Relaxed structures from a DFT study of gaseous SnOBr; name: bromooxotin

They can include metastable forms and fragments. An ion may have rearranged or come apart. Learned potentials proposed many of the starting structures.

The neutral form of SnOBr (1 Br, 1 O and 1 Sn atoms, doublet), relaxed in ωB97X-D3(BJ):
3
pbc="F F F"
Sn 0.298 0.89 0.431
O -1.462 0.005 0.64
Br 1.164 -0.894 -1.07

The cation of SnOBr (1 Br, 1 O and 1 Sn atoms, charge +1, singlet), relaxed in ωB97X-D3(BJ):
3
pbc="F F F"
Sn 0.204 1.254 0.701
O -0.822 -0.347 0.151
Br 0.618 -0.907 -0.852

The anion of SnOBr (1 Br, 1 O and 1 Sn atoms, charge -1, singlet), relaxed in ωB97X-D3(BJ):
3
pbc="F F F"
Sn -0.263 0.39 0.824
O 1.304 1.1 0.145
Br -1.041 -1.49 -0.969
